Relaxed surfaces of InSbTeZn (Pmn21)

Miller indices refer to the conventional cell with roughly a = 4.4 Å, b = 9.0 Å, c = 6.3 Å. A slab's termination, or an adsorbate's site, needn't be the most stable one. Unless it was free, the lattice is the bulk crystal's, which may come from another functional.

A (010) slab (4 In, 4 Sb, 4 Te and 4 Zn atoms), relaxed in r2SCAN+rVV10:
16
Lattice="4.4728 0 0 0 6.2823 0 0 0 30.1809" pbc="T T F"
Te 0 1.587 7.024
Zn 2.236 2.781 7.735
Sb 2.236 4.752 9.384
In 0 0.123 9.468
In 2.236 3.249 11.748
Sb 0 1.587 11.866
Zn 0 0.07 13.984
Te 2.236 4.868 14.106
Te 0 1.727 16.075
Zn 2.236 3.211 16.197
Sb 2.236 4.728 18.315
In 0 0.108 18.433
In 2.236 3.264 20.713
Sb 0 1.61 20.797
Zn 0 5.922 22.446
Te 2.236 4.728 23.157

A (100) slab (6 In, 6 Sb, 6 Te and 6 Zn atoms), relaxed in r2SCAN+rVV10:
24
Lattice="6.2823 0 0 0 8.9301 0 0 0 25.5219" pbc="T T F"
Sb 4.813 7.679 6.729
Te 4.786 3.463 7.125
In 3.504 1.007 7.685
Zn 3.522 5.686 7.764
In 6.163 7.822 9.207
Zn 6.182 3.401 9.353
Sb 1.393 1.254 9.456
Te 1.557 5.5 9.492
Te 4.701 3.453 11.613
Sb 4.608 7.66 11.557
In 3.082 1.071 11.703
Zn 3.057 5.567 11.719
Zn 6.198 3.363 13.803
In 6.223 7.859 13.819
Te 1.56 5.477 13.909
Sb 1.467 1.27 13.964
Te 4.698 3.43 16.03
Sb 4.535 7.676 16.066
Zn 3.041 5.529 16.169
In 3.022 1.108 16.315
Zn 0.38 3.244 17.758
In 0.363 7.923 17.836
Te 1.644 5.467 18.396
Sb 1.672 1.251 18.793

A (122) slab (10 In, 10 Sb, 10 Te and 10 Zn atoms), relaxed in r2SCAN+rVV10 with the first 8 atoms held:
40
Lattice="10.9185 0 0 3.6147 10.3162 0 0 0 23.474" pbc="T T F"
Sb 10.802 6.84 11.626
Zn 6.34 1.63 11.716
Te 7.14 4.194 11.742
In 2.674 6.771 11.746
Te 3.681 1.554 11.848
In 10.009 4.175 11.776
Sb 3.779 9.327 11.786
Zn 6.386 9.345 11.755
Sb 3.703 1.782 6.913
Sb 3.425 9.518 6.866
Te 10.702 6.903 7.2
Te 7.226 4.326 7.258
In 6.105 9.738 7.7
Zn 6.1 2.035 7.843
In 2.524 7.08 7.823
Zn 9.711 4.589 7.895
In 2.746 2.785 9.372
Sb 10.86 2.896 9.435
In 10.045 0.218 9.451
Te 7.169 0.333 9.523
Zn 6.418 5.473 9.471
Zn 9.977 8.09 9.467
Sb 3.803 5.382 9.585
Te 7.309 8.016 9.614
Sb 7.234 0.342 13.809
Te 7.204 7.96 13.874
In 10.019 0.353 14.02
Zn 2.73 2.874 14.03
Te 3.683 5.379 14.04
Sb 11.039 2.948 14.081
Zn 6.391 5.373 14.086
In 10.091 7.969 14.117
Zn 6.091 9.637 15.502
In 6.195 2.088 15.666
Zn 13.33 7.029 15.655
In 9.718 4.665 15.846
Te 3.47 1.602 16.249
Te 3.663 9.272 16.312
Sb 7.005 4.575 16.529
Sb 10.935 7.049 16.626
